Relaxed structures: BaCa2P2

In BaCa2P2, a fraction x of the Ba atoms was replaced by Sr. Every composition used one cell of 10 atoms with 2 of these sites, and the atoms and the lattice relaxed.

BaCa2P2 (started in P-3m1), relaxed in mBEEF (VASP):
{"group": "C2/m", "cell": {"a": 8.301, "b": 4.786, "c": 7.904, "beta": 90.04}, "sites": [["Ba", "2a", 0, 0, 0], ["Ca", "4i", 0.1656, 0.5, 0.3627], ["P", "4i", 0.1674, 0.5, 0.7411]]}

BaCa2P2 (P-3m1), relaxed in PBE0 (our DFT code):
{"group": "P-3m1", "cell": {"a": 4.762, "c": 7.841}, "sites": [["Ba", "1a", 0, 0, 0], ["Ca", "2d", "1/3", "2/3", 0.6381], ["P", "2d", "1/3", "2/3", 0.2583]]}

BaCa2P2 (P-3m1), relaxed in AM05 (SIESTA):
{"group": "P-3m1", "cell": {"a": 4.737, "c": 7.811}, "sites": [["Ba", "1a", 0, 0, 0], ["Ca", "2d", "1/3", "2/3", 0.6373], ["P", "2d", "1/3", "2/3", 0.2567]]}

BaSrCa4P4 (C2/m), relaxed in PBEsol (our DFT code):
{"group": "C2/m", "cell": {"a": 17.14, "b": 4.695, "c": 8.126, "beta": 118.3}, "sites": [["Ba", "2d", 0, 0.5, 0.5], ["Ca", "4i", 0.1781, 0, 0.8456], ["Ca", "4i", 0.1792, 0.5, 0.3452], ["P", "4i", 0.1247, 0.5, 0.9607], ["P", "4i", 0.1255, 0, 0.456], ["Sr", "2a", 0, 0, 0]]}

BaSrCa4P4 (C2/m), relaxed in mBEEF (VASP):
{"group": "C2/m", "cell": {"a": 17.524, "b": 4.756, "c": 8.243, "beta": 118.02}, "sites": [["Ba", "2d", 0, 0.5, 0.5], ["Ca", "4i", 0.179, 0, 0.8459], ["Ca", "4i", 0.1797, 0.5, 0.3456], ["P", "4i", 0.126, 0.5, 0.9617], ["P", "4i", 0.1268, 0, 0.4574], ["Sr", "2a", 0, 0, 0]]}

BaSrCa4P4 (C2/m), relaxed in PBE0 (our DFT code):
{"group": "C2/m", "cell": {"a": 17.394, "b": 4.733, "c": 8.192, "beta": 118.1}, "sites": [["Ba", "2d", 0, 0.5, 0.5], ["Ca", "4i", 0.1785, 0, 0.8459], ["Ca", "4i", 0.1794, 0.5, 0.3455], ["P", "4i", 0.1257, 0.5, 0.9616], ["P", "4i", 0.1265, 0, 0.4571], ["Sr", "2a", 0, 0, 0]]}

BaSrCa4P4 (C2/m), relaxed in AM05 (SIESTA):
{"group": "C2/m", "cell": {"a": 17.31, "b": 4.709, "c": 8.15, "beta": 118.08}, "sites": [["Ba", "2d", 0, 0.5, 0.5], ["Ca", "4i", 0.1788, 0, 0.8463], ["Ca", "4i", 0.1798, 0.5, 0.3458], ["P", "4i", 0.1248, 0.5, 0.9608], ["P", "4i", 0.1257, 0, 0.4561], ["Sr", "2a", 0, 0, 0]]}

SrCa2P2 (P-3m1), relaxed in HSE06 (our DFT code):
{"group": "P-3m1", "cell": {"a": 4.699, "c": 7.491}, "sites": [["Ca", "2d", "1/3", "2/3", 0.6469], ["P", "2d", "1/3", "2/3", 0.2452], ["Sr", "1a", 0, 0, 0]]}

SrCa2P2 (started in P-3m1), relaxed in PBE0 (our DFT code):
{"group": "C2/m", "cell": {"a": 8.134, "b": 4.697, "c": 7.488, "beta": 90.0}, "sites": [["Ca", "4i", 0.1667, 0.5, 0.3531], ["P", "4i", 0.1667, 0.5, 0.7548], ["Sr", "2a", 0, 0, 0]]}
